Relaxed structures: In0.75Al0.0625Ga0.1875P/AlAs on GaAs(001)

Each layer is strained to the substrate's lattice, and an alloy is one quasirandom cell.

A superlattice of the two layers (Al26As24Ga5In17P24), relaxed in r2SCAN:
96
Lattice="7.9917 0 0 0 7.9917 0 0 0 34.7405" pbc="T T T"
In 4.04 0.004 0.736
In 7.938 0.003 0.738
In 7.947 3.991 0.742
Al 4.038 3.991 0.759
P 2.095 3.983 2.091
P 1.992 0.013 2.178
P 5.901 3.992 2.271
P 5.988 0.005 2.355
In 2.009 5.974 3.636
Ga 5.978 5.981 3.644
In 2.011 2.019 3.681
Ga 5.978 2.011 3.663
P 7.891 5.981 5.036
P 4.111 1.999 5.103
P 7.876 2.009 5.08
P 4.094 5.992 5.057
In 4.054 4.017 6.616
In 7.933 4.016 6.615
In 4.05 7.97 6.618
In 7.931 7.969 6.616
P 2.005 0.001 8.094
P 2 3.996 8.071
P 5.992 4.097 8.221
P 5.979 7.888 8.242
In 2.026 2.013 9.634
In 5.977 2.01 9.636
In 2.022 5.979 9.632
Ga 5.98 5.977 9.644
P 7.886 5.993 11.024
P 7.987 1.993 11.122
P 4.112 5.895 11.114
P 4.014 2.099 11.214
Al 4.054 4.019 12.596
In 7.933 4.019 12.603
In 4.053 7.968 12.596
In 7.923 7.963 12.605
P 2.101 4.027 13.922
P 1.994 7.971 14.024
P 5.894 4.003 14.141
P 5.984 7.988 14.237
In 2.015 2.028 15.472
Ga 5.973 2.018 15.518
In 2.015 5.97 15.522
Ga 5.973 5.977 15.529
P 7.901 2.02 16.916
P 7.892 5.975 16.936
P 4.083 2.005 16.956
P 4.094 5.989 16.977
Al 7.951 0.006 18.223
Al 4.033 0.005 18.26
Al 4.034 3.993 18.272
Al 7.95 3.993 18.256
As 1.987 0.002 19.624
As 1.992 3.995 19.639
As 6.002 0.005 19.706
As 5.997 3.993 19.724
Al 1.993 1.996 21.071
Al 5.996 1.995 21.125
Al 1.993 5.997 21.068
Al 5.996 5.998 21.119
As 0.013 1.997 22.524
As 3.98 1.996 22.519
As 0.012 5.995 22.521
As 3.981 5.996 22.515
Al 0.006 0 23.945
Al 3.988 0 23.944
Al 0.006 3.997 23.944
Al 3.988 3.997 23.943
As 1.997 0 25.37
As 5.994 0 25.36
As 1.996 3.996 25.374
As 5.995 3.996 25.364
Al 1.995 1.995 26.793
Al 5.997 1.995 26.79
Al 1.995 5.996 26.793
Al 5.997 5.996 26.79
As 0.002 1.988 28.222
As 3.994 1.994 28.206
As 0.002 6.003 28.222
As 3.994 5.997 28.206
Al 3.992 -0.001 29.633
Al 0.006 3.996 29.631
Al 3.991 3.996 29.62
Al 0.006 7.991 29.669
As 5.989 3.997 31.027
As 2.005 3.996 31.056
As 2.021 7.99 31.094
As 5.974 7.99 31.065
Al 2.027 2.015 32.506
Al 5.971 2.015 32.464
Al 2.026 5.976 32.509
Al 5.972 5.976 32.469
As 7.973 1.998 33.831
As 7.975 5.992 33.84
As 4.023 2.104 33.937
As 4.022 5.887 33.944
